Relaxed structures from a DFT study of Au on Cu's site at the top of the slip by 1/6[11-2] on (111) in Cu (Fm-3m)

They can include metastable forms and reference structures, such as a clean host or a free molecule. Learned potentials proposed many of the starting structures, and made any amorphous part.

A guest at one site (AuCu131), relaxed in r2SCAN with the slip held:
132
Lattice="7.5852 -4.3793 0 0 8.7586 0 -0.5942 -0.343 22.775" pbc="T T T"
Cu 6.32 -3.65 0.99
Cu 2.528 -1.459 0.989
Cu 5.058 -1.46 0.991
Cu 1.264 0.73 0.987
Cu 3.793 0.729 0.987
Cu 6.322 0.729 0.991
Cu 0.001 2.919 0.989
Cu 2.528 2.92 0.987
Cu 5.056 2.919 0.988
Cu 1.264 5.111 0.991
Cu 3.793 5.111 0.991
Cu -0.001 7.298 0.99
Cu 1.263 -0.73 3.048
Cu 3.794 -0.729 3.048
Cu -0.001 1.459 3.048
Cu 2.528 1.459 3.045
Cu 5.057 1.458 3.046
Cu 1.265 3.65 3.048
Cu 3.791 3.65 3.046
Cu 5.057 -2.919 3.055
Cu 6.325 -0.731 3.053
Cu 6.318 3.647 3.05
Cu 0.001 5.839 3.055
Cu 2.529 5.843 3.053
Cu 3.795 -2.183 5.117
Cu 6.324 -2.192 5.117
Cu -0.009 -0.005 5.105
Cu 2.528 -0.002 5.104
Cu 5.065 -0.004 5.106
Cu 1.263 2.191 5.104
Cu 3.793 2.19 5.101
Cu 6.317 2.185 5.111
Cu 0.006 4.378 5.117
Cu 2.529 4.388 5.106
Cu 5.051 4.379 5.111
Cu 1.264 6.573 5.117
Cu 1.236 0.714 7.137
Cu 3.82 0.715 7.139
Cu 2.529 2.951 7.139
Cu 6.309 -3.655 7.173
Cu 2.529 -1.456 7.185
Cu 5.064 -1.461 7.182
Cu 6.332 0.723 7.175
Cu 0.003 2.918 7.185
Cu 5.056 2.919 7.17
Cu 1.267 5.117 7.182
Cu 3.792 5.122 7.175
Cu -0.011 7.291 7.173
Cu 5.126 1.468 9.247
Cu 6.318 3.648 9.246
Cu 3.834 3.705 9.247
Cu 5.052 -2.912 9.255
Cu 1.219 -0.786 9.251
Cu 3.82 -0.771 9.273
Cu 6.324 -0.729 9.258
Cu -0.071 1.449 9.251
Au 2.527 1.459 9.288
Cu 1.242 3.693 9.273
Cu 0.004 5.831 9.255
Cu 2.53 5.841 9.258
Cu 4.47 -1.816 11.401
Cu 6.989 -1.797 11.39
Cu 0.671 0.387 11.387
Cu 5.727 0.387 11.39
Cu 4.461 2.576 11.384
Cu 6.991 2.58 11.374
Cu 0.663 4.779 11.401
Cu 3.198 4.766 11.39
Cu 5.729 4.765 11.374
Cu 1.938 6.952 11.39
Cu 3.216 0.351 11.478
Cu 1.912 2.61 11.478
Cu 6.991 -3.26 13.449
Cu 5.73 3.308 13.448
Cu 0.672 7.684 13.449
Cu 3.2 -1.089 13.48
Cu 5.723 -1.069 13.459
Cu 1.928 1.113 13.483
Cu 4.468 1.123 13.474
Cu 6.987 1.124 13.457
Cu 0.657 3.316 13.48
Cu 3.206 3.308 13.474
Cu 1.935 5.491 13.459
Cu 4.467 5.489 13.457
Cu 5.727 -2.532 15.517
Cu 1.933 -0.347 15.527
Cu 4.462 -0.343 15.528
Cu 6.986 -0.338 15.525
Cu 0.666 1.847 15.527
Cu 3.198 1.846 15.531
Cu 5.728 1.851 15.523
Cu 1.934 4.035 15.528
Cu 4.467 4.035 15.523
Cu 6.993 4.038 15.513
Cu 0.671 6.226 15.517
Cu 3.2 6.219 15.525
Cu 4.463 -1.804 17.583
Cu 6.989 -1.801 17.583
Cu 0.669 0.386 17.583
Cu 3.198 0.386 17.587
Cu 5.726 0.389 17.585
Cu 1.933 2.576 17.587
Cu 4.463 2.577 17.585
Cu 6.992 2.578 17.58
Cu 0.669 4.767 17.583
Cu 3.2 4.764 17.585
Cu 5.729 4.767 17.58
Cu 1.935 6.953 17.583
Cu 6.991 -3.262 19.643
Cu 3.199 -1.074 19.644
Cu 5.727 -1.073 19.644
Cu 1.933 1.116 19.645
Cu 4.462 1.117 19.645
Cu 6.991 1.117 19.644
Cu 0.669 3.307 19.644
Cu 3.198 3.306 19.645
Cu 5.728 3.307 19.642
Cu 1.934 5.496 19.644
Cu 4.463 5.496 19.644
Cu 0.67 7.686 19.643
Cu 5.727 -2.533 21.704
Cu 1.934 -0.343 21.703
Cu 4.463 -0.343 21.705
Cu 6.991 -0.343 21.704
Cu 0.67 1.847 21.703
Cu 3.198 1.847 21.704
Cu 5.727 1.847 21.704
Cu 1.934 4.037 21.705
Cu 4.463 4.036 21.704
Cu 6.99 4.036 21.704
Cu 0.67 6.226 21.704
Cu 3.199 6.226 21.704

A guest at one site (AuCu131), relaxed in r2SCAN with the slip held:
132
Lattice="7.5852 -4.3793 0 0 8.7586 0 -0.5942 -0.343 22.775" pbc="T T T"
Cu 6.32 -3.651 0.981
Cu 2.53 -1.459 0.981
Cu 5.061 -1.462 0.986
Cu 1.264 0.73 0.978
Cu 3.793 0.728 0.981
Cu 6.321 0.73 0.99
Cu 0.001 2.921 0.981
Cu 2.527 2.921 0.981
Cu 5.052 2.917 0.986
Cu 1.264 5.114 0.986
Cu 3.793 5.109 0.99
Cu -0.002 7.299 0.981
Cu 1.264 -0.732 3.035
Cu 3.803 -0.736 3.039
Cu -0.002 1.461 3.035
Cu 2.529 1.46 3.035
Cu 6.311 3.644 3.038
Cu 1.264 3.661 3.039
Cu 5.061 -2.924 3.051
Cu 6.327 -0.731 3.051
Cu 5.053 1.455 3.051
Cu 3.786 3.648 3.051
Cu -0.002 5.845 3.051
Cu 2.531 5.845 3.051
Cu 3.803 -2.195 5.115
Cu 6.323 -2.19 5.117
Cu -0.031 -0.018 5.066
Cu 2.559 -0.018 5.066
Cu 5.067 -0.006 5.114
Cu 1.264 2.225 5.066
Cu 3.79 2.188 5.115
Cu 6.311 2.184 5.113
Cu 0.001 4.391 5.115
Cu 2.528 4.391 5.114
Cu 5.047 4.374 5.113
Cu 1.265 6.571 5.117
Cu 6.262 -3.649 7.19
Cu 2.558 -1.51 7.195
Cu 5.057 -1.459 7.192
Au 1.264 0.73 7.196
Cu 3.851 0.73 7.192
Cu 6.321 0.728 7.191
Cu 5.056 2.919 7.188
Cu -0.029 2.97 7.195
Cu 2.558 2.97 7.192
Cu 1.265 5.109 7.192
Cu 3.791 5.11 7.191
Cu -0.029 7.247 7.19
Cu 5.043 -2.914 9.267
Cu 1.26 -0.764 9.327
Cu 3.792 -0.727 9.272
Cu 6.312 -0.728 9.275
Cu -0.032 1.473 9.327
Cu 2.567 1.482 9.323
Cu 5.071 1.465 9.267
Cu 1.266 3.647 9.272
Cu 6.319 3.648 9.261
Cu 3.804 3.659 9.267
Cu -0.002 5.824 9.267
Cu 2.526 5.831 9.275
Cu 4.463 -1.803 11.393
Cu 6.985 -1.791 11.412
Cu 0.673 0.389 11.415
Cu 3.198 0.378 11.409
Cu 5.724 0.392 11.393
Cu 1.926 2.581 11.409
Cu 4.458 2.574 11.386
Cu 6.996 2.579 11.381
Cu 0.67 4.766 11.393
Cu 3.201 4.761 11.393
Cu 5.732 4.769 11.381
Cu 1.941 6.944 11.412
Cu 5.728 3.307 13.447
Cu 6.988 -3.261 13.461
Cu 3.199 -1.075 13.465
Cu 5.722 -1.069 13.461
Cu 1.935 1.117 13.467
Cu 4.463 1.119 13.459
Cu 6.991 1.118 13.452
Cu 0.669 3.308 13.465
Cu 3.201 3.305 13.459
Cu 1.935 5.49 13.461
Cu 4.464 5.495 13.452
Cu 0.67 7.683 13.461
Cu 5.725 -2.532 15.518
Cu 1.934 -0.344 15.522
Cu 4.462 -0.341 15.521
Cu 6.99 -0.341 15.518
Cu 0.669 1.847 15.522
Cu 3.199 1.847 15.521
Cu 5.728 1.848 15.515
Cu 1.935 4.035 15.521
Cu 4.464 4.037 15.515
Cu 6.99 4.036 15.517
Cu 0.67 6.224 15.518
Cu 3.199 6.224 15.518
Cu 4.463 -1.803 17.578
Cu 6.99 -1.802 17.579
Cu 0.669 0.386 17.579
Cu 3.198 0.387 17.58
Cu 5.727 0.388 17.579
Cu 1.934 2.576 17.58
Cu 4.463 2.577 17.577
Cu 6.991 2.577 17.578
Cu 0.67 4.766 17.578
Cu 3.199 4.766 17.579
Cu 5.727 4.766 17.578
Cu 1.934 6.955 17.579
Cu 6.991 -3.262 19.638
Cu 3.199 -1.073 19.639
Cu 5.727 -1.073 19.639
Cu 1.934 1.117 19.638
Cu 4.463 1.117 19.639
Cu 6.991 1.117 19.639
Cu 0.67 3.307 19.639
Cu 3.198 3.306 19.639
Cu 5.726 3.306 19.639
Cu 1.934 5.496 19.639
Cu 4.463 5.496 19.639
Cu 0.67 7.685 19.638
Cu 5.728 -2.533 21.698
Cu 1.935 -0.343 21.696
Cu 4.464 -0.344 21.7
Cu 6.991 -0.341 21.7
Cu 0.67 1.847 21.696
Cu 3.198 1.846 21.698
Cu 5.725 1.846 21.7
Cu 1.934 4.038 21.7
Cu 4.461 4.036 21.7
Cu 6.99 4.036 21.696
Cu 0.67 6.227 21.698
Cu 3.2 6.225 21.7

A guest at one site (AuCu131), relaxed in r2SCAN with the slip held:
132
Lattice="7.5852 -4.3793 0 0 8.7586 0 -0.5942 -0.343 22.775" pbc="T T T"
Cu 6.319 -3.648 0.97
Cu 2.538 -1.465 0.973
Cu 5.063 -1.461 0.985
Cu 1.266 0.731 0.97
Cu 3.789 0.726 0.985
Cu 6.319 0.735 0.985
Cu 0 2.931 0.973
Cu 2.523 2.918 0.985
Cu 5.047 2.914 0.974
Cu 1.266 5.115 0.985
Cu 3.796 5.105 0.985
Cu 0 7.297 0.97
Cu 1.295 -0.748 3.001
Cu 3.803 -0.736 3.049
Cu 6.321 -0.718 3.049
Cu 0 1.496 3.001
Cu 5.047 1.454 3.049
Cu 3.782 3.644 3.049
Cu 6.29 3.631 3
Cu 1.264 3.661 3.049
Cu 2.538 5.833 3.049
Cu 5.058 -2.92 3.051
Cu 2.527 1.459 3.051
Cu 0 5.84 3.051
Cu 3.793 -2.189 5.127
Cu 6.291 -2.139 5.128
Au 0 0 5.128
Cu 2.587 0 5.127
Cu 5.057 0 5.127
Cu 6.292 2.139 5.127
Cu 1.294 2.241 5.127
Cu 3.793 2.19 5.127
Cu 0 4.379 5.127
Cu 2.528 4.379 5.127
Cu 4.998 4.379 5.127
Cu 1.294 6.518 5.128
Cu 2.527 -1.459 7.204
Cu 5.047 -1.454 7.206
Cu 3.803 0.735 7.205
Cu 6.321 0.718 7.205
Cu 0 2.918 7.204
Cu 2.538 2.926 7.205
Cu 5.058 2.92 7.202
Cu 1.264 5.098 7.206
Cu 3.782 5.115 7.205
Cu 6.29 -3.631 7.254
Cu 1.296 0.748 7.254
Cu 0 7.263 7.254
Cu 5.047 -2.915 9.282
Cu 1.266 -0.73 9.286
Cu 3.79 -0.726 9.271
Cu 6.319 -0.736 9.27
Cu 0.001 1.462 9.286
Cu 2.54 1.467 9.282
Cu 5.062 1.46 9.268
Cu 1.266 3.645 9.271
Cu 6.318 3.648 9.285
Cu 3.796 3.654 9.268
Cu -0.001 5.828 9.282
Cu 2.522 5.84 9.27
Cu 4.46 -1.8 11.393
Cu 6.989 -1.801 11.396
Cu 0.67 0.387 11.398
Cu 3.198 0.386 11.394
Cu 5.727 0.387 11.387
Cu 1.934 2.576 11.394
Cu 4.463 2.577 11.386
Cu 6.993 2.575 11.396
Cu 0.671 4.762 11.393
Cu 3.199 4.767 11.387
Cu 5.727 4.768 11.396
Cu 1.935 6.954 11.396
Cu 6.991 -3.262 13.456
Cu 3.198 -1.072 13.455
Cu 5.726 -1.072 13.453
Cu 1.935 1.117 13.456
Cu 4.463 1.117 13.452
Cu 6.991 1.115 13.453
Cu 0.67 3.306 13.455
Cu 3.199 3.307 13.452
Cu 5.726 3.306 13.453
Cu 1.934 5.495 13.453
Cu 4.461 5.497 13.453
Cu 0.67 7.685 13.456
Cu 5.726 -2.532 15.513
Cu 1.934 -0.343 15.514
Cu 4.463 -0.343 15.514
Cu 6.991 -0.343 15.513
Cu 0.67 1.846 15.514
Cu 3.199 1.847 15.512
Cu 5.727 1.847 15.513
Cu 1.935 4.036 15.514
Cu 4.463 4.036 15.513
Cu 6.991 4.036 15.514
Cu 0.67 6.225 15.513
Cu 3.198 6.226 15.513
Cu 4.463 -1.803 17.573
Cu 6.991 -1.802 17.574
Cu 0.67 0.387 17.573
Cu 3.198 0.387 17.573
Cu 5.727 0.387 17.573
Cu 1.934 2.576 17.573
Cu 4.462 2.576 17.574
Cu 6.991 2.576 17.573
Cu 0.67 4.766 17.573
Cu 3.198 4.766 17.573
Cu 5.727 4.766 17.573
Cu 1.935 6.956 17.574
Cu 6.991 -3.262 19.631
Cu 3.2 -1.074 19.634
Cu 5.727 -1.072 19.634
Cu 1.934 1.116 19.633
Cu 4.462 1.116 19.635
Cu 6.991 1.118 19.633
Cu 0.67 3.308 19.634
Cu 3.197 3.306 19.635
Cu 5.726 3.306 19.631
Cu 1.935 5.495 19.634
Cu 4.463 5.496 19.633
Cu 0.67 7.685 19.631
Cu 5.728 -2.531 21.691
Cu 1.935 -0.344 21.691
Cu 4.463 -0.343 21.699
Cu 6.991 -0.339 21.696
Cu 0.669 1.848 21.691
Cu 3.195 1.844 21.695
Cu 5.725 1.847 21.691
Cu 1.934 4.036 21.699
Cu 4.462 4.035 21.691
Cu 6.991 4.036 21.688
Cu 0.672 6.226 21.691
Cu 3.202 6.224 21.696

A guest at one site (AuCu131), relaxed in r2SCAN with the slip held:
132
Lattice="7.5852 -4.3793 0 0 8.7586 0 -0.5942 -0.343 22.775" pbc="T T T"
Cu 5.057 -1.46 0.997
Cu 7.555 -1.408 0.997
Au 1.264 0.73 0.997
Cu 3.852 0.73 0.997
Cu 6.321 0.73 0.997
Cu 5.057 2.92 0.997
Cu 7.555 2.868 0.997
Cu 2.558 2.971 0.997
Cu 1.264 5.109 0.997
Cu 3.793 5.109 0.997
Cu 6.261 5.109 0.997
Cu 2.558 7.247 0.997
Cu 5.047 -2.915 3.076
Cu 1.264 -0.766 3.124
Cu 3.793 -0.73 3.075
Cu 6.312 -0.724 3.076
Cu -0.031 1.478 3.124
Cu 2.56 1.478 3.124
Cu 5.066 1.464 3.076
Cu 1.264 3.65 3.075
Cu 6.321 3.649 3.075
Cu 3.801 3.655 3.076
Cu -0.001 5.828 3.076
Cu 2.529 5.828 3.076
Cu 3.788 -2.189 5.141
Cu 5.054 0.003 5.141
Cu 6.325 2.19 5.141
Cu -0.002 4.375 5.141
Cu 2.53 4.375 5.141
Cu 5.06 4.383 5.141
Cu 6.312 -2.185 5.151
Cu -0.002 -0.001 5.154
Cu 2.53 -0.001 5.154
Cu 1.264 2.192 5.154
Cu 3.801 2.195 5.151
Cu 1.264 6.559 5.151
Cu 6.32 -3.648 7.207
Cu 2.528 -1.461 7.207
Cu 5.054 -1.458 7.204
Cu 1.264 0.73 7.209
Cu 3.793 0.731 7.207
Cu 6.321 0.73 7.201
Cu -0.001 2.919 7.207
Cu 2.53 2.92 7.207
Cu 5.06 2.921 7.204
Cu 1.264 5.106 7.204
Cu 3.792 5.109 7.201
Cu 0.001 7.298 7.207
Cu 5.056 -2.919 9.266
Cu 1.264 -0.73 9.268
Cu 3.792 -0.73 9.267
Cu 6.32 -0.729 9.266
Cu 0 1.46 9.268
Cu 2.529 1.46 9.268
Cu 5.058 1.46 9.266
Cu 1.264 3.649 9.267
Cu 6.321 3.65 9.267
Cu 3.793 3.65 9.266
Cu 0 5.838 9.266
Cu 2.528 5.838 9.266
Cu 4.463 -1.803 11.382
Cu 6.991 -1.802 11.383
Cu 0.67 0.387 11.383
Cu 3.198 0.387 11.383
Cu 5.727 0.387 11.383
Cu 1.934 2.577 11.383
Cu 4.463 2.577 11.382
Cu 6.991 2.576 11.383
Cu 0.67 4.766 11.382
Cu 3.198 4.766 11.383
Cu 5.727 4.766 11.383
Cu 1.934 6.955 11.383
Cu 6.991 -3.262 13.443
Cu 3.199 -1.073 13.444
Cu 5.727 -1.073 13.444
Cu 1.934 1.117 13.443
Cu 4.463 1.117 13.443
Cu 6.991 1.117 13.443
Cu 0.67 3.307 13.444
Cu 3.198 3.306 13.443
Cu 5.726 3.306 13.444
Cu 1.934 5.496 13.444
Cu 4.463 5.496 13.443
Cu 0.67 7.685 13.443
Cu 5.727 -2.533 15.502
Cu 1.935 -0.343 15.501
Cu 4.463 -0.344 15.503
Cu 6.991 -0.342 15.503
Cu 0.67 1.847 15.501
Cu 3.198 1.846 15.502
Cu 5.726 1.846 15.503
Cu 1.934 4.037 15.503
Cu 4.462 4.036 15.503
Cu 6.991 4.036 15.501
Cu 0.67 6.226 15.502
Cu 3.199 6.225 15.503
Cu 4.465 -1.804 17.564
Cu 6.992 -1.802 17.561
Cu 0.67 0.387 17.559
Cu 3.199 0.386 17.561
Cu 5.727 0.387 17.566
Cu 1.934 2.578 17.561
Cu 4.46 2.575 17.564
Cu 6.99 2.576 17.561
Cu 0.67 4.769 17.564
Cu 3.198 4.766 17.566
Cu 5.726 4.765 17.561
Cu 1.936 6.956 17.561
Cu 6.989 -3.261 19.615
Cu 3.207 -1.078 19.618
Cu 5.731 -1.074 19.628
Cu 1.936 1.118 19.615
Cu 4.46 1.113 19.628
Cu 6.989 1.121 19.628
Cu 0.67 3.316 19.618
Cu 3.194 3.306 19.628
Cu 5.718 3.301 19.618
Cu 1.936 5.5 19.628
Cu 4.465 5.493 19.628
Cu 0.67 7.683 19.615
Cu 1.966 -0.361 21.645
Cu 0.67 1.883 21.645
Cu 6.959 4.018 21.645
Cu 5.727 -2.533 21.694
Cu 4.472 -0.348 21.692
Cu 6.99 -0.332 21.692
Cu 3.199 1.847 21.694
Cu 5.718 1.841 21.692
Cu 1.935 4.047 21.692
Cu 4.453 4.032 21.692
Cu 0.67 6.226 21.694
Cu 3.207 6.22 21.692

A guest at one site (AuCu131), relaxed in r2SCAN with the slip held:
132
Lattice="7.5852 -4.3793 0 0 8.7586 0 -0.5942 -0.343 22.775" pbc="T T T"
Cu 6.33 -3.644 1.011
Cu 2.528 -1.47 1.011
Cu 5.057 -1.47 1.011
Cu 1.264 0.73 1.009
Cu 6.321 0.73 1.01
Cu -0.01 2.924 1.011
Cu 1.255 5.115 1.011
Cu 3.793 5.109 1.01
Cu 0.009 7.303 1.011
Cu 3.793 0.693 1.059
Cu 2.497 2.938 1.059
Cu 5.088 2.938 1.059
Cu 5.058 -2.924 3.075
Cu 1.269 -0.729 3.076
Cu 3.793 -0.74 3.086
Cu 6.317 -0.729 3.076
Cu 0.003 1.463 3.076
Cu 2.526 1.459 3.089
Cu 5.059 1.459 3.088
Cu 1.255 3.654 3.086
Cu 3.793 3.652 3.088
Cu 6.33 3.654 3.085
Cu -0.003 5.842 3.075
Cu 2.527 5.835 3.076
Cu 3.793 -2.193 5.139
Cu 6.321 -2.19 5.137
Cu 0.003 0.002 5.14
Cu 2.529 -0.001 5.143
Cu 5.056 -0.001 5.143
Cu 1.263 2.191 5.143
Cu 3.793 2.19 5.145
Cu 6.322 2.191 5.143
Cu -0.003 4.381 5.139
Cu 2.527 4.379 5.143
Cu 5.058 4.379 5.143
Cu 1.264 6.569 5.137
Cu 6.322 -3.649 7.199
Cu 2.528 -1.461 7.199
Cu 5.057 -1.461 7.2
Cu 1.265 0.73 7.201
Cu 3.793 0.73 7.202
Cu 6.321 0.73 7.2
Cu -0.001 2.92 7.199
Cu 2.528 2.92 7.202
Cu 5.057 2.92 7.202
Cu 1.263 5.11 7.2
Cu 3.793 5.109 7.2
Cu 0.001 7.299 7.199
Cu 5.057 -2.919 9.261
Cu 1.264 -0.73 9.261
Cu 3.792 -0.73 9.261
Cu 6.321 -0.73 9.261
Cu 0 1.46 9.261
Cu 2.528 1.46 9.262
Cu 5.057 1.46 9.261
Cu 1.264 3.649 9.261
Cu 3.793 3.65 9.261
Cu 6.321 3.65 9.261
Cu 0 5.839 9.261
Cu 2.529 5.839 9.261
Cu 4.462 -1.803 11.377
Cu 6.991 -1.803 11.377
Cu 0.67 0.387 11.378
Cu 3.198 0.387 11.377
Cu 5.727 0.387 11.377
Cu 1.934 2.577 11.377
Cu 4.463 2.577 11.377
Cu 6.991 2.577 11.377
Cu 0.67 4.766 11.377
Cu 3.199 4.767 11.377
Cu 5.727 4.766 11.377
Cu 1.934 6.956 11.377
Cu 6.99 -3.263 13.439
Cu 3.198 -1.072 13.438
Cu 5.728 -1.073 13.439
Cu 1.934 1.117 13.437
Cu 4.463 1.117 13.437
Cu 6.992 1.116 13.439
Cu 0.67 3.306 13.438
Cu 3.198 3.307 13.437
Cu 5.726 3.306 13.438
Cu 1.934 5.497 13.439
Cu 4.463 5.497 13.439
Cu 0.669 7.685 13.439
Cu 5.727 -2.533 15.501
Cu 1.933 -0.343 15.496
Cu 4.464 -0.343 15.495
Cu 6.994 -0.345 15.499
Cu 0.669 1.845 15.496
Cu 3.198 1.847 15.493
Cu 5.728 1.846 15.495
Cu 1.935 4.037 15.495
Cu 4.462 4.037 15.495
Cu 6.988 4.035 15.499
Cu 0.67 6.226 15.501
Cu 3.198 6.229 15.499
Cu 3.198 0.384 17.55
Cu 1.932 2.578 17.55
Cu 4.465 2.578 17.55
Cu 4.464 -1.799 17.563
Cu 6.994 -1.806 17.563
Cu 0.661 0.382 17.553
Cu 5.735 0.382 17.553
Cu 6.988 2.573 17.563
Cu 0.674 4.765 17.563
Cu 3.198 4.776 17.553
Cu 5.722 4.765 17.563
Cu 1.933 6.96 17.563
Cu 6.981 -3.267 19.627
Cu 3.198 -1.073 19.629
Cu 5.736 -1.079 19.627
Cu 1.903 1.099 19.579
Cu 4.494 1.098 19.579
Cu 7.001 1.112 19.627
Cu 0.67 3.307 19.629
Cu 3.198 3.343 19.579
Cu 5.727 3.306 19.629
Cu 1.934 5.507 19.627
Cu 4.463 5.507 19.627
Cu 0.661 7.68 19.627
Cu 5.727 -2.533 21.707
Cu 1.904 -0.395 21.706
Cu 4.493 -0.395 21.707
Cu 6.991 -0.343 21.707
Cu 0.61 1.847 21.706
Au 3.198 1.847 21.707
Cu 5.786 1.847 21.707
Cu 6.991 4.036 21.707
Cu 1.904 4.088 21.707
Cu 4.492 4.088 21.707
Cu 0.67 6.226 21.707
Cu 3.198 6.226 21.707
